Relaxed surfaces of Ag6BiF12 (R-3)

Miller indices refer to the conventional cell with roughly a = 10.7 Å, c = 9.6 Å. A slab's termination, or an adsorbate's site, needn't be the most stable one. Unless it was free, the lattice is the bulk crystal's, which may come from another functional.

A (11-20) slab (12 Ag, 2 Bi and 24 F atoms, net moment 6 μB), relaxed in r2SCAN with the first 18 atoms held:
38
Lattice="6.7815 0 0 -2.3827 8.3751 0 0 0 24.4914" pbc="T T F"
F 2.125 0.251 10.293
Ag 3.568 1.934 10.565
F 4.454 4.092 10.724
F 6.067 1.743 10.851
F 0.918 5.949 10.874
Ag -0.137 3.88 11.143
F 4.121 7.153 11.498
F 1.828 3.294 11.952
Ag 3.126 5.235 12.062
Ag 0.081 7.327 12.429
F 3.762 0.894 12.539
F -0.913 5.409 12.993
Ag 5.727 0.307 13.349
F -0.477 2.445 13.641
F 2.29 6.613 13.617
F 1.136 0.096 13.767
Ag 2.023 2.253 13.926
F 3.465 3.936 14.198
F 2.407 5.418 8.119
F -1.575 6.876 8.056
F 0.568 1.587 8.187
Ag 1.553 3.45 8.328
Ag 4.468 4.854 8.297
F 3.595 2.84 8.433
F -0.256 4.481 8.514
Ag 0.691 6.857 8.726
F 4.621 0.121 8.95
Bi 6.706 0.043 9.587
Bi -1.116 4.145 14.905
F 0.969 4.067 15.541
Ag 2.517 5.706 15.765
F 3.463 8.082 15.977
F 1.995 1.348 16.059
Ag 4.037 0.737 16.163
Ag -1.26 7.709 16.194
F 5.022 2.6 16.305
F 4.783 5.687 16.435
F 0.801 7.145 16.372

A (14-50) slab (36 Ag, 6 Bi and 72 F atoms, net moment 14 μB), relaxed in r2SCAN with the first 56 atoms held:
114
Lattice="9.4601 0 0 -3.1534 15.8845 0 0 0 28.6336" pbc="T T F"
Ag 3.371 1.33 11.448
F 7.518 3.794 11.403
Ag 0.218 3.238 11.498
F 6.92 9.902 11.534
Ag 2.935 14.779 11.578
F 0.613 15.048 11.555
F 2.54 3.392 11.72
F 1.942 10.377 11.724
F 4.364 12.256 11.69
F 5.096 4.763 13.014
F 7.518 6.642 12.98
F -2.54 13.627 12.983
F 8.847 1.972 13.148
Ag 6.525 2.24 13.126
F 2.54 7.117 13.169
Ag -0.218 13.781 13.205
Bi 3.153 11.346 13.334
F 1.942 13.225 13.3
Ag 6.089 15.689 13.255
Ag 0.218 7.003 13.413
F 4.364 9.467 13.368
Ag 2.935 4.567 13.543
F 0.613 4.836 13.52
Ag 6.525 8.911 13.464
F 3.766 15.575 13.499
F 1.942 0.166 13.689
F 4.364 2.045 13.655
F -0.613 9.065 13.685
F 6.92 3.416 14.949
F 4.364 12.315 14.945
F 1.942 10.436 14.979
F 5.694 7.645 15.114
Ag 3.371 7.913 15.091
F -0.613 12.79 15.135
Ag -0.218 3.57 15.17
Ag 6.089 5.478 15.22
Bi 3.153 1.135 15.299
F 1.942 3.014 15.265
F 1.211 15.14 15.333
Ag 6.525 12.676 15.379
Ag 3.371 14.584 15.429
F 3.766 5.363 15.464
Ag -0.218 10.24 15.508
F 6.92 10.509 15.485
F 1.211 7.718 15.62
F 8.249 5.839 15.654
F 5.694 14.738 15.65
F 1.942 0.224 16.944
F 4.364 2.104 16.91
F 3.766 9.089 16.914
F 8.847 2.579 17.1
Ag 6.089 9.243 17.135
F 2.54 13.318 17.079
Ag 0.218 13.586 17.056
F -1.211 8.687 17.231
Ag 2.935 11.151 17.185
F 0.954 14.168 8.031
F 5.146 14.454 7.979
F 2.034 0.322 8.051
Ag 4.045 0.342 8.353
F 6.058 0.363 8.644
F 3.908 2.359 8.861
Ag 3.427 13.739 8.947
Bi -3.08 15.861 9.242
Ag 6.46 2.535 9.442
F 1.171 4.154 9.421
Ag 3.282 4.279 9.439
F 8.627 1.982 9.503
F 5.349 4.628 9.478
F -2.023 13.867 9.709
Ag 0.018 13.333 9.758
F 7.982 6.271 10.009
F 2.796 6.236 10.098
F 1.967 12.771 10.14
Ag 0.631 6.111 10.167
F 1.281 0.79 10.947
F 5.148 15.165 10.902
F 0.54 8.023 11.035
F 5.581 1.402 11.349
Bi 6.312 5.751 11.343
Ag 3.09 8.326 11.282
F -0.735 12.1 11.336
Ag 6.479 12.156 11.336
F 5.253 7.649 11.363
Ag -0.249 9.969 11.431
Ag 6.555 2.511 17.203
Ag 9.288 0.325 17.298
F 7.041 0.381 17.297
F 1.054 4.832 17.27
Bi -0.005 6.73 17.29
F 0.725 11.079 17.284
Ag 3.216 4.155 17.351
F 5.767 4.458 17.599
F 5.025 11.69 17.687
F -1.995 13.201 17.732
F 3.511 6.245 18.536
Ag 5.676 6.369 18.466
F 1.186 15.594 18.493
F 7.785 6.209 18.625
F 5.176 14.499 18.925
Ag 3.136 15.032 18.876
F 7.14 10.499 19.131
F 0.958 7.853 19.156
Ag 3.025 8.202 19.194
F 5.135 8.327 19.212
Ag -0.153 9.946 19.192
Bi 6.234 12.504 19.391
Ag -0.273 14.626 19.686
F 2.399 10.121 19.773
F 0.249 12.118 19.989
Ag 2.262 12.139 20.281
F 4.273 12.158 20.582
F 2.199 14.197 20.602
F -1.993 13.911 20.655

A (21-31) slab (24 Ag, 4 Bi and 48 F atoms, net moment 11.9 μB), relaxed in r2SCAN with the first 38 atoms held:
76
Lattice="6.7815 0 0 -3.2075 13.5961 0 0 0 28.4251" pbc="T T F"
F 3.481 2.205 11.471
F 0.278 3.556 11.587
F 3.019 5.909 11.74
F -0.056 0.431 12.043
F 3.317 9.354 12.109
F 0.477 7.763 12.165
Ag 4.318 4.073 12.381
Ag 4.536 0.396 12.51
Ag 4.759 7.695 12.501
Bi 1.191 9.834 12.611
Ag 1.054 5.677 12.712
Ag -2.376 11.973 12.721
Ag 1.273 2 12.841
F -0.934 10.314 13.113
F 1.906 11.906 13.058
F -1.136 5.641 13.18
F 2.571 0.164 13.483
F 5.312 2.516 13.636
F 2.109 3.867 13.751
F 4.673 8.063 14.674
F 1.469 9.414 14.79
F -2.571 11.766 14.942
F 1.136 6.289 15.245
F 0.934 1.616 15.312
F 4.876 0.025 15.367
Ag -1.273 9.931 15.584
Ag -1.054 6.253 15.713
Ag -0.831 13.553 15.704
Bi 5.59 2.096 15.814
Ag 2.023 4.235 15.924
Ag 2.245 11.534 15.915
Ag 2.464 7.857 16.044
F 3.465 2.576 16.316
F -0.477 4.167 16.261
F 0.056 11.499 16.383
F 3.762 6.021 16.685
F -0.278 8.374 16.838
F 3.3 9.725 16.954
F -0.649 5.53 7.992
F 2.366 4.237 8.716
F 5.769 1.83 8.79
F 2.316 7.822 8.941
F -1.144 9.749 8.989
F 1.808 0.332 9.113
Ag 3.442 1.992 9.196
Bi 0.094 4.056 9.293
Ag 3.474 6.01 9.377
Ag 0.082 7.895 9.407
Ag 6.557 0.017 9.582
Ag 3.48 9.664 9.629
Ag -0.316 11.778 9.611
F 4.811 4.348 10.021
F 1.317 13.249 10.044
F 0.65 5.872 10.257
F 4.852 7.434 10.281
F 1.321 10.19 10.312
F -2.684 11.744 10.403
F 2.684 0.186 18.022
F 5.461 1.74 18.113
F 1.93 4.496 18.144
F -0.65 6.058 18.168
F 1.971 7.582 18.405
F 2.257 12.278 18.381
Ag 0.316 0.152 18.814
Ag 3.302 2.266 18.796
Ag 0.225 11.913 18.843
Ag -0.082 4.035 19.018
Ag 3.307 5.92 19.048
Bi -0.094 7.874 19.132
Ag 3.339 9.938 19.229
F -1.808 11.598 19.312
F 1.144 2.182 19.436
F 4.465 4.108 19.484
F 1.012 10.1 19.635
F 4.416 7.693 19.709
F 0.649 6.4 20.434
